Relaxed surfaces of W2InCuO8 (C2/c)

Miller indices refer to the conventional cell with roughly a = 9.6 Å, b = 11.6 Å, c = 5.0 Å, beta = 91.1°. A slab's termination, or an adsorbate's site, needn't be the most stable one. Unless it was free, the lattice is the bulk crystal's, which may come from another functional.

A (010) slab (4 Cu, 4 In, 32 O and 8 W atoms), relaxed in r2SCAN:
48
Lattice="4.9698 0 0 0.2422 9.5816 0 0 0 24.9529" pbc="T T F"
O 4.688 1.319 7.386
O 2.96 3.61 7.446
O 4.736 5.971 7.446
O 3.009 8.262 7.386
Cu 1.364 4.791 7.75
In 1.242 0 8.046
W 3.865 2.525 8.488
W 3.832 7.057 8.488
O 2.369 1.389 9.003
O 0.421 3.474 9.018
O 2.306 6.107 9.018
O 0.358 8.193 9.003
O 4.829 1.356 10.125
O 2.868 8.225 10.125
O 2.928 3.425 10.185
O 4.769 6.157 10.185
W 1.358 2.52 10.627
W 1.37 7.062 10.627
In 3.727 0 11.352
Cu 3.848 4.791 11.441
O 2.038 1.238 11.711
O 0.689 8.344 11.711
O 0.599 3.643 11.796
O 2.128 5.939 11.796
O 4.492 1.148 13.157
O 3.053 3.553 13.242
O 4.644 6.028 13.242
O 3.205 8.434 13.157
Cu 1.242 0 13.512
In 1.364 4.791 13.601
W 3.733 2.271 14.325
W 3.964 7.311 14.325
O 2.163 1.366 14.768
O 0.262 3.434 14.828
O 2.465 6.147 14.828
O 0.564 8.216 14.768
O 4.669 1.317 15.935
O 3.028 8.265 15.935
O 2.722 3.402 15.95
O 4.975 6.18 15.95
W 1.226 2.266 16.465
W 1.501 7.315 16.465
In 3.848 4.791 16.907
Cu 3.727 0 17.203
O 2.13 1.181 17.507
O 0.597 8.401 17.507
O 0.403 3.471 17.567
O 2.324 6.11 17.567

A (010) slab with CO added as an adsorbate (1 C, 8 Cu, 8 In, 65 O and 16 W atoms), relaxed in r2SCAN with the first 48 atoms held:
98
Lattice="-9.9397 0 0 4.7276 -9.5816 0 0 0 24.9529" pbc="T T F"
O -5.494 -8.262 6.136
O -0.524 -8.262 6.136
O -7.173 -1.319 6.136
O -2.203 -1.319 6.136
O -2.252 -5.971 6.196
O 2.718 -5.971 6.196
O -5.445 -3.61 6.196
O -0.476 -3.61 6.196
Cu -3.848 -4.791 6.5
Cu 1.121 -4.791 6.5
In -8.697 0 6.796
In -3.727 0 6.796
W -6.317 -7.057 7.238
W -1.347 -7.057 7.238
W -6.35 -2.525 7.238
W -1.38 -2.525 7.238
O -2.843 -8.193 7.753
O 2.127 -8.193 7.753
O -4.791 -6.107 7.768
O 0.179 -6.107 7.768
O -7.876 -3.474 7.768
O -2.906 -3.474 7.768
O -4.854 -1.389 7.753
O 0.116 -1.389 7.753
O -5.353 -8.225 8.875
O -0.383 -8.225 8.875
O -2.284 -6.157 8.935
O 2.686 -6.157 8.935
O -5.413 -3.425 8.935
O -0.443 -3.425 8.935
O -7.314 -1.356 8.875
O -2.344 -1.356 8.875
W -3.855 -7.062 9.377
W 1.115 -7.062 9.377
W -3.842 -2.52 9.377
W 1.127 -2.52 9.377
In -6.212 0 10.102
In -1.242 0 10.102
Cu -6.333 -4.791 10.191
Cu -1.364 -4.791 10.191
O -3.174 -8.344 10.461
O 1.796 -8.344 10.461
O -4.613 -5.939 10.546
O 0.357 -5.939 10.546
O -8.054 -3.643 10.546
O -3.084 -3.643 10.546
O -4.523 -1.238 10.461
O 0.447 -1.238 10.461
O -5.716 -8.424 11.882
O -0.735 -8.44 11.932
O -1.992 -1.16 11.885
O -2.186 -6.065 11.986
O 2.771 -6.01 11.968
O -0.528 -3.565 11.963
O -5.497 -3.504 12.025
O -6.949 -1.144 11.951
Cu -3.969 -9.572 12.245
In -3.845 -4.793 12.323
Cu -3.738 -0.04 12.253
In 1.121 -4.784 12.406
W 3.444 -7.315 13.045
W -1.218 -2.275 13.049
W -1.549 -7.346 13.091
W -6.149 -2.23 13.126
O -3.105 -8.23 13.528
O 1.86 -8.229 13.484
O -5.011 -6.116 13.517
O -2.687 -3.477 13.518
O 0.365 -1.359 13.494
O -0.075 -6.133 13.649
O -4.599 -1.346 13.592
O -7.623 -3.446 13.662
O -5.605 -8.213 14.643
O -0.162 -3.398 14.649
O -0.616 -8.311 14.732
O -2.559 -6.189 14.705
O 2.401 -6.197 14.656
O -2.099 -1.382 14.656
O -7.122 -1.252 14.748
O -5.16 -3.379 14.763
W 0.972 -7.406 15.206
W -4.13 -7.184 15.216
W -8.689 -2.185 15.217
W -3.567 -2.404 15.264
In -1.197 -4.91 15.528
In -6.507 -4.69 15.548
Cu -1.249 -0.001 15.969
Cu -1.605 -9.49 16.081
O 1.906 -8.467 16.237
O -3.397 -8.268 16.345
O -4.992 -5.99 16.263
O -2.696 -3.636 16.264
O 0.316 -1.125 16.25
O 0.226 -6.199 16.357
O -7.936 -3.396 16.363
O -4.199 -1.367 16.471
C -6.064 -0.072 17.862
O -5.886 -0.168 18.977

A (010) slab with CO added as an adsorbate (1 C, 8 Cu, 8 In, 65 O and 16 W atoms), relaxed in r2SCAN with the first 48 atoms held:
98
Lattice="-9.9397 0 0 4.7276 -9.5816 0 0 0 24.9529" pbc="T T F"
O -5.494 -8.262 6.136
O -0.524 -8.262 6.136
O -7.173 -1.319 6.136
O -2.203 -1.319 6.136
O -2.252 -5.971 6.196
O 2.718 -5.971 6.196
O -5.445 -3.61 6.196
O -0.476 -3.61 6.196
Cu -3.848 -4.791 6.5
Cu 1.121 -4.791 6.5
In -8.697 0 6.796
In -3.727 0 6.796
W -6.317 -7.057 7.238
W -1.347 -7.057 7.238
W -6.35 -2.525 7.238
W -1.38 -2.525 7.238
O -2.843 -8.193 7.753
O 2.127 -8.193 7.753
O -4.791 -6.107 7.768
O 0.179 -6.107 7.768
O -7.876 -3.474 7.768
O -2.906 -3.474 7.768
O -4.854 -1.389 7.753
O 0.116 -1.389 7.753
O -5.353 -8.225 8.875
O -0.383 -8.225 8.875
O -2.284 -6.157 8.935
O 2.686 -6.157 8.935
O -5.413 -3.425 8.935
O -0.443 -3.425 8.935
O -7.314 -1.356 8.875
O -2.344 -1.356 8.875
W -3.855 -7.062 9.377
W 1.115 -7.062 9.377
W -3.842 -2.52 9.377
W 1.127 -2.52 9.377
In -6.212 0 10.102
In -1.242 0 10.102
Cu -6.333 -4.791 10.191
Cu -1.364 -4.791 10.191
O -3.174 -8.344 10.461
O 1.796 -8.344 10.461
O -4.613 -5.939 10.546
O 0.357 -5.939 10.546
O -8.054 -3.643 10.546
O -3.084 -3.643 10.546
O -4.523 -1.238 10.461
O 0.447 -1.238 10.461
O -5.697 -8.427 11.907
O -0.701 -8.438 11.908
O -6.971 -1.153 11.903
O -2.024 -1.141 11.908
O -2.146 -6.036 11.997
O 2.816 -6.018 12.011
O -5.543 -3.566 11.989
O -0.581 -3.549 11.98
Cu -8.698 -0.002 12.249
Cu 1.003 -9.579 12.279
In -3.847 -4.802 12.345
In 1.112 -4.789 12.344
W -1.46 -7.317 13.08
W 3.508 -7.299 13.086
W -6.233 -2.289 13.073
W -1.264 -2.273 13.069
O -3.023 -8.24 13.507
O 1.933 -8.197 13.539
O -4.66 -1.382 13.527
O 0.301 -1.355 13.504
O -4.913 -6.177 13.57
O 0.034 -6.139 13.589
O -7.752 -3.412 13.556
O -2.76 -3.443 13.572
O -5.5 -8.286 14.681
O -0.515 -8.261 14.691
O -2.47 -6.207 14.701
O 2.52 -6.165 14.748
O -5.232 -3.431 14.696
O -0.267 -3.388 14.684
O -7.161 -1.323 14.686
O -2.209 -1.328 14.689
W -3.964 -7.353 15.208
W 1.008 -7.303 15.227
W -8.704 -2.253 15.198
W -3.731 -2.288 15.202
In -1.358 -4.8 15.641
In -6.314 -4.782 15.78
Cu -6.19 -0.016 15.949
Cu -1.261 0 15.954
O -3.057 -8.439 16.249
O 0.333 -1.169 16.246
O 1.892 -8.401 16.276
O -4.771 -6.164 16.322
O 0.17 -6.102 16.327
O -7.925 -3.471 16.304
O -2.913 -3.505 16.306
O -4.636 -1.221 16.273
C -5.548 -3.898 18.023
O -5.185 -3.501 19.006

A (010) slab (8 Cu, 8 In, 64 O and 16 W atoms), relaxed in r2SCAN with the first 48 atoms held:
96
Lattice="-9.9397 0 0 4.7276 -9.5816 0 0 0 24.9529" pbc="T T F"
O -5.494 -8.262 6.136
O -0.524 -8.262 6.136
O -7.173 -1.319 6.136
O -2.203 -1.319 6.136
O -2.252 -5.971 6.196
O 2.718 -5.971 6.196
O -5.445 -3.61 6.196
O -0.476 -3.61 6.196
Cu -3.848 -4.791 6.5
Cu 1.121 -4.791 6.5
In -8.697 0 6.796
In -3.727 0 6.796
W -6.317 -7.057 7.238
W -1.347 -7.057 7.238
W -6.35 -2.525 7.238
W -1.38 -2.525 7.238
O -2.843 -8.193 7.753
O 2.127 -8.193 7.753
O -4.791 -6.107 7.768
O 0.179 -6.107 7.768
O -7.876 -3.474 7.768
O -2.906 -3.474 7.768
O -4.854 -1.389 7.753
O 0.116 -1.389 7.753
O -5.353 -8.225 8.875
O -0.383 -8.225 8.875
O -2.284 -6.157 8.935
O 2.686 -6.157 8.935
O -5.413 -3.425 8.935
O -0.443 -3.425 8.935
O -7.314 -1.356 8.875
O -2.344 -1.356 8.875
W -3.855 -7.062 9.377
W 1.115 -7.062 9.377
W -3.842 -2.52 9.377
W 1.127 -2.52 9.377
In -6.212 0 10.102
In -1.242 0 10.102
Cu -6.333 -4.791 10.191
Cu -1.364 -4.791 10.191
O -3.174 -8.344 10.461
O 1.796 -8.344 10.461
O -4.613 -5.939 10.546
O 0.357 -5.939 10.546
O -8.054 -3.643 10.546
O -3.084 -3.643 10.546
O -4.523 -1.238 10.461
O 0.447 -1.238 10.461
O -5.69 -8.434 11.907
O -0.721 -8.434 11.907
O -6.976 -1.15 11.907
O -2.006 -1.15 11.908
O -2.16 -6.03 11.993
O 2.811 -6.03 11.994
O -5.536 -3.554 11.991
O -0.567 -3.554 11.992
Cu -8.697 -0.002 12.261
Cu -3.727 -0.002 12.261
In -3.849 -4.792 12.352
In 1.121 -4.792 12.352
W -1.479 -7.312 13.077
W 3.491 -7.313 13.077
W -6.217 -2.273 13.076
W -1.247 -2.273 13.077
O -3.049 -8.218 13.519
O 1.921 -8.219 13.519
O -4.647 -1.368 13.519
O 0.323 -1.368 13.52
O -4.951 -6.148 13.58
O 0.02 -6.149 13.579
O -7.714 -3.437 13.579
O -2.744 -3.438 13.579
O -5.512 -8.267 14.687
O -0.542 -8.269 14.685
O -2.489 -6.184 14.703
O 2.481 -6.184 14.704
O -5.205 -3.405 14.7
O -0.235 -3.405 14.701
O -7.153 -1.319 14.686
O -2.184 -1.32 14.687
W -3.986 -7.318 15.218
W 0.983 -7.32 15.217
W -8.679 -2.269 15.217
W -3.709 -2.27 15.217
In -6.331 -4.794 15.657
In -1.363 -4.793 15.658
Cu -6.212 -0.004 15.954
Cu -1.242 -0.004 15.954
O -3.083 -8.405 16.259
O 1.886 -8.407 16.259
O -4.807 -6.112 16.319
O 0.16 -6.115 16.318
O -7.855 -3.474 16.318
O -2.887 -3.474 16.319
O -4.616 -1.185 16.259
O 0.356 -1.185 16.26

A (010) slab (8 Cu, 8 In, 64 O and 16 W atoms), relaxed in HSE06+D4 with the first 48 atoms held:
96
Lattice="-9.9397 0 0 4.7276 -9.5816 0 0 0 24.9529" pbc="T T F"
O -5.494 -8.262 6.136
O -0.524 -8.262 6.136
O -7.173 -1.319 6.136
O -2.203 -1.319 6.136
O -2.252 -5.971 6.196
O 2.718 -5.971 6.196
O -5.445 -3.61 6.196
O -0.476 -3.61 6.196
Cu -3.848 -4.791 6.5
Cu 1.121 -4.791 6.5
In -8.697 0 6.796
In -3.727 0 6.796
W -6.317 -7.057 7.238
W -1.347 -7.057 7.238
W -6.35 -2.525 7.238
W -1.38 -2.525 7.238
O -2.843 -8.193 7.753
O 2.127 -8.193 7.753
O -4.791 -6.107 7.768
O 0.179 -6.107 7.768
O -7.876 -3.474 7.768
O -2.906 -3.474 7.768
O -4.854 -1.389 7.753
O 0.116 -1.389 7.753
O -5.353 -8.225 8.875
O -0.383 -8.225 8.875
O -2.284 -6.157 8.935
O 2.686 -6.157 8.935
O -5.413 -3.425 8.935
O -0.443 -3.425 8.935
O -7.314 -1.356 8.875
O -2.344 -1.356 8.875
W -3.855 -7.062 9.377
W 1.115 -7.062 9.377
W -3.842 -2.52 9.377
W 1.127 -2.52 9.377
In -6.212 0 10.102
In -1.242 0 10.102
Cu -6.333 -4.791 10.191
Cu -1.364 -4.791 10.191
O -3.174 -8.344 10.461
O 1.796 -8.344 10.461
O -4.613 -5.939 10.546
O 0.357 -5.939 10.546
O -8.054 -3.643 10.546
O -3.084 -3.643 10.546
O -4.523 -1.238 10.461
O 0.447 -1.238 10.461
O -5.74 -8.403 11.894
O -0.771 -8.403 11.894
O -6.926 -1.178 11.894
O -1.957 -1.178 11.894
O -2.18 -6.033 12.029
O 2.79 -6.033 12.029
O -5.517 -3.549 12.029
O -0.547 -3.549 12.029
In -3.848 -4.791 12.342
In 1.121 -4.791 12.342
Cu -8.697 0 12.309
Cu -3.727 0 12.309
W -1.479 -7.303 13.081
W 3.49 -7.303 13.081
W -6.218 -2.279 13.081
W -1.248 -2.279 13.081
O -3.03 -8.194 13.553
O 1.94 -8.194 13.553
O -4.947 -6.148 13.556
O 0.023 -6.148 13.556
O -7.72 -3.434 13.556
O -2.75 -3.434 13.556
O -4.667 -1.388 13.553
O 0.302 -1.388 13.553
O -5.501 -8.237 14.671
O -0.531 -8.237 14.671
O -2.487 -6.171 14.71
O 2.483 -6.171 14.71
O -5.21 -3.411 14.71
O -0.24 -3.411 14.71
O -7.166 -1.345 14.671
O -2.196 -1.345 14.671
W -3.989 -7.292 15.209
W 0.98 -7.292 15.209
W -8.677 -2.29 15.209
W -3.707 -2.29 15.209
In -6.333 -4.791 15.652
In -1.364 -4.791 15.652
Cu -6.212 0 15.98
Cu -1.242 0 15.98
O -3.139 -8.357 16.28
O 1.831 -8.357 16.28
O -4.816 -6.089 16.292
O 0.154 -6.089 16.292
O -7.851 -3.493 16.292
O -2.881 -3.493 16.292
O -4.558 -1.225 16.28
O 0.412 -1.225 16.28

A (010) slab with CO added as an adsorbate (1 C, 8 Cu, 8 In, 65 O and 16 W atoms), relaxed in HSE06+D4 with the first 48 atoms held:
98
Lattice="-9.9397 0 0 4.7276 -9.5816 0 0 0 24.9529" pbc="T T F"
O -5.494 -8.262 6.136
O -0.524 -8.262 6.136
O -7.173 -1.319 6.136
O -2.203 -1.319 6.136
O -2.252 -5.971 6.196
O 2.718 -5.971 6.196
O -5.445 -3.61 6.196
O -0.476 -3.61 6.196
Cu -3.848 -4.791 6.5
Cu 1.121 -4.791 6.5
In -8.697 0 6.796
In -3.727 0 6.796
W -6.317 -7.057 7.238
W -1.347 -7.057 7.238
W -6.35 -2.525 7.238
W -1.38 -2.525 7.238
O -2.843 -8.193 7.753
O 2.127 -8.193 7.753
O -4.791 -6.107 7.768
O 0.179 -6.107 7.768
O -7.876 -3.474 7.768
O -2.906 -3.474 7.768
O -4.854 -1.389 7.753
O 0.116 -1.389 7.753
O -5.353 -8.225 8.875
O -0.383 -8.225 8.875
O -2.284 -6.157 8.935
O 2.686 -6.157 8.935
O -5.413 -3.425 8.935
O -0.443 -3.425 8.935
O -7.314 -1.356 8.875
O -2.344 -1.356 8.875
W -3.855 -7.062 9.377
W 1.115 -7.062 9.377
W -3.842 -2.52 9.377
W 1.127 -2.52 9.377
In -6.212 0 10.102
In -1.242 0 10.102
Cu -6.333 -4.791 10.191
Cu -1.364 -4.791 10.191
O -3.174 -8.344 10.461
O 1.796 -8.344 10.461
O -4.613 -5.939 10.546
O 0.357 -5.939 10.546
O -8.054 -3.643 10.546
O -3.084 -3.643 10.546
O -4.523 -1.238 10.461
O 0.447 -1.238 10.461
O -5.764 -8.391 11.87
O -0.784 -8.411 11.92
O -6.899 -1.171 11.935
O -1.943 -1.188 11.872
O -2.207 -6.069 12.026
O 2.753 -6.015 12.013
O -0.51 -3.559 12.007
O -5.478 -3.504 12.056
Cu -3.965 -9.566 12.292
In -3.845 -4.792 12.317
Cu -3.738 -0.04 12.301
In 1.121 -4.785 12.396
W -1.542 -7.335 13.099
W 3.452 -7.306 13.056
W -1.221 -2.279 13.058
W -6.154 -2.242 13.126
O 1.883 -8.199 13.518
O -5.002 -6.116 13.505
O -2.693 -3.473 13.505
O 0.346 -1.382 13.524
O -3.081 -8.207 13.573
O -0.064 -6.134 13.625
O -7.633 -3.445 13.634
O -4.62 -1.37 13.622
O -5.587 -8.187 14.631
O -2.113 -1.402 14.641
O -0.59 -8.284 14.713
O -2.546 -6.181 14.718
O 2.411 -6.184 14.678
O -0.17 -3.406 14.668
O -7.138 -1.283 14.718
O -5.168 -3.389 14.763
W 0.977 -7.377 15.203
W -4.115 -7.175 15.212
W -3.582 -2.407 15.246
W -8.689 -2.209 15.209
In -1.214 -4.896 15.535
In -6.488 -4.696 15.554
Cu -1.588 -9.508 16.048
Cu -1.249 -0.002 16.01
O -4.978 -5.98 16.244
O -2.714 -3.634 16.241
O 1.858 -8.428 16.257
O 0.212 -6.174 16.332
O -7.919 -3.412 16.336
O 0.368 -1.161 16.265
O -3.417 -8.233 16.364
O -4.2 -1.384 16.457
C -6.112 -0.102 17.868
O -5.984 -0.203 18.981
